Relaxed structures: Fm-3m KF(100) on I4/mmm Ba2ZrO4(001)

5 cells of KF(100) on 4 of Ba2ZrO4(001), with [031] along [010]; the film is strained by +0.2% and +0.2% in the plane and +0.2% along its normal. The learned potential PET-MAD placed the film on the substrate, for up to three pairs of terminations. DFT then relaxed up to 6 Å on each side of the interface, with the rest of the substrate held and the rest of the film rigid, and the same atoms of each slab alone.

The interface (24 Ba, 35 F, 35 K, 48 O and 12 Zr atoms), relaxed in r2SCAN+rVV10:
154
Lattice="8.3632 0 0 0 8.3632 0 0 0 50.4" pbc="T T F"
O 4.17 0.004 7.107
O 8.352 0.004 7.107
O 4.17 4.186 7.107
O 8.352 4.186 7.107
Ba 2.094 2.093 7.225
Ba 6.276 2.093 7.225
Ba 2.094 6.275 7.225
Ba 6.276 6.275 7.225
Zr 4.179 0.002 9.171
Zr 8.36 0.002 9.171
O 4.175 2.093 9.177
O 8.357 2.093 9.177
O 2.086 4.179 9.175
Zr 4.179 4.184 9.171
O 6.268 4.179 9.175
Zr 8.36 4.184 9.171
O 4.175 6.275 9.177
O 8.357 6.275 9.177
O 2.086 8.36 9.175
O 6.268 8.36 9.175
Ba 2.088 2.091 11.18
Ba 6.269 2.091 11.18
Ba 2.088 6.273 11.18
Ba 6.269 6.273 11.18
O 4.176 0.008 11.321
O 8.358 0.008 11.321
O 4.176 4.19 11.321
O 8.358 4.19 11.321
O 2.091 2.091 13.784
O 6.272 2.091 13.784
O 2.091 6.272 13.784
O 6.272 6.272 13.784
Ba 0 0 13.921
Ba 4.182 0 13.921
Ba 0 4.182 13.921
Ba 4.182 4.182 13.921
O 2.091 0 15.903
O 6.272 0 15.903
O 0 2.091 15.903
Zr 2.091 2.091 15.903
O 4.182 2.091 15.903
Zr 6.272 2.091 15.903
O 2.091 4.182 15.903
O 6.272 4.182 15.903
O 0 6.272 15.903
Zr 2.091 6.272 15.903
O 4.182 6.272 15.903
Zr 6.272 6.272 15.903
Ba 0 0 17.886
Ba 4.182 0 17.886
Ba 0 4.182 17.886
Ba 4.182 4.182 17.886
O 2.091 2.091 18.022
O 6.272 2.091 18.022
O 2.091 6.272 18.022
O 6.272 6.272 18.022
O 0.023 0.145 20.496
O 0.011 4.137 20.519
O 4.216 4.19 20.511
O 4.123 8.303 20.479
Ba 2.061 2.111 20.632
Ba 6.314 2.12 20.631
Ba 2.084 6.244 20.632
Ba 6.265 6.22 20.626
O 8.306 6.299 22.489
O 6.258 0.034 22.566
O 4.148 2.064 22.609
O 2.109 4.228 22.645
O 4.212 6.249 22.649
Zr 4.177 8.334 22.569
Zr 8.35 8.36 22.614
Zr 4.193 4.149 22.651
O 6.287 4.124 22.659
Zr 0.016 4.194 22.702
O 2.081 8.325 22.669
O 0.055 2.111 22.761
Ba 2.051 1.832 24.617
Ba 6.094 2.047 24.607
Ba 2.25 6.176 24.613
Ba 6.353 6.37 24.559
O 4.198 0.006 24.674
O 4.229 4.109 24.74
O 0.062 4.532 24.728
O 8.257 8.338 24.704
F 1.847 0.722 27.261
F 5.18 1.946 27.328
F 6.469 6.816 27.321
K 4.121 7.975 27.325
K 7.68 0.861 27.398
K 5.582 4.402 27.351
F 2.978 5.617 27.379
K 0.416 5.789 27.373
K 2.533 3.107 27.601
F 8.227 3.361 27.668
K 1.616 0.315 29.995
K 4.99 1.945 30.034
F 5.677 4.475 30.022
F 0.679 6.147 30.008
F 7.462 1.031 30.084
F 2.466 2.852 30.107
K 8.217 3.577 30.134
K 3.203 5.412 30.069
K 6.546 6.95 30.052
F 4.09 7.859 30.074
F 1.567 0.294 32.704
K 7.422 1.13 32.704
F 4.913 1.967 32.704
K 2.404 2.803 32.704
F 8.258 3.639 32.704
K 5.749 4.476 32.704
F 3.24 5.312 32.704
K 0.731 6.148 32.704
F 6.585 6.985 32.704
K 4.076 7.821 32.704
K 1.567 0.294 35.347
F 7.422 1.13 35.347
K 4.913 1.967 35.347
F 2.404 2.803 35.347
K 8.258 3.639 35.347
F 5.749 4.476 35.347
K 3.24 5.312 35.347
F 0.731 6.148 35.347
K 6.585 6.985 35.347
F 4.076 7.821 35.347
F 1.567 0.294 37.989
K 7.422 1.13 37.989
F 4.913 1.967 37.989
K 2.404 2.803 37.989
F 8.258 3.639 37.989
K 5.749 4.476 37.989
F 3.24 5.312 37.989
K 0.731 6.148 37.989
F 6.585 6.985 37.989
K 4.076 7.821 37.989
K 1.577 0.302 40.633
F 7.422 1.135 40.646
K 4.922 1.974 40.633
F 2.404 2.807 40.646
K 8.267 3.647 40.633
F 5.75 4.48 40.646
K 3.249 5.32 40.633
F 0.732 6.153 40.646
K 6.595 6.992 40.633
F 4.077 7.825 40.646
F 1.565 0.293 43.257
K 7.421 1.131 43.278
F 4.911 1.966 43.257
K 2.403 2.803 43.278
F 8.256 3.639 43.257
K 5.749 4.476 43.278
F 3.238 5.311 43.257
K 0.731 6.149 43.278
F 6.583 6.984 43.257
K 4.076 7.821 43.278

The strained slab of Fm-3m KF(100) alone (35 F and 35 K atoms), relaxed in r2SCAN+rVV10:
70
Lattice="8.3632 0 0 0 8.3632 0 0 0 30.24" pbc="T T F"
F 1.572 0.292 7.205
K 7.427 1.129 7.188
F 4.917 1.965 7.205
K 2.409 2.801 7.188
F 8.262 3.638 7.205
K 5.754 4.474 7.188
F 3.244 5.31 7.205
K 0.736 6.147 7.188
F 6.59 6.983 7.205
K 4.082 7.819 7.188
K 1.573 0.292 9.836
F 7.426 1.129 9.827
K 4.918 1.965 9.836
F 2.408 2.802 9.827
K 8.263 3.638 9.836
F 5.753 4.474 9.827
K 3.245 5.31 9.836
F 0.735 6.147 9.827
K 6.591 6.983 9.836
F 4.08 7.82 9.827
F 1.573 0.292 12.477
K 7.427 1.128 12.477
F 4.918 1.965 12.477
K 2.409 2.801 12.477
F 8.264 3.637 12.477
K 5.755 4.474 12.477
F 3.246 5.31 12.477
K 0.737 6.146 12.477
F 6.591 6.983 12.477
K 4.082 7.819 12.477
K 1.573 0.292 15.12
F 7.427 1.128 15.12
K 4.918 1.965 15.12
F 2.409 2.801 15.12
K 8.264 3.637 15.12
F 5.755 4.474 15.12
K 3.246 5.31 15.12
F 0.737 6.146 15.12
K 6.591 6.983 15.12
F 4.082 7.819 15.12
F 1.573 0.292 17.763
K 7.427 1.128 17.763
F 4.918 1.965 17.763
K 2.409 2.801 17.763
F 8.264 3.637 17.763
K 5.755 4.474 17.763
F 3.246 5.31 17.763
K 0.737 6.146 17.763
F 6.591 6.983 17.763
K 4.082 7.819 17.763
K 1.582 0.3 20.407
F 7.428 1.133 20.419
K 4.928 1.972 20.407
F 2.41 2.805 20.419
K 8.273 3.645 20.407
F 5.755 4.478 20.419
K 3.255 5.318 20.407
F 0.737 6.151 20.419
K 6.6 6.99 20.407
F 4.083 7.823 20.419
F 1.571 0.291 23.031
F 4.916 1.964 23.031
F 8.261 3.637 23.031
F 3.244 5.309 23.031
F 6.589 6.982 23.031
K 7.427 1.129 23.052
K 2.409 2.801 23.052
K 5.754 4.474 23.052
K 0.736 6.147 23.052
K 4.082 7.819 23.052
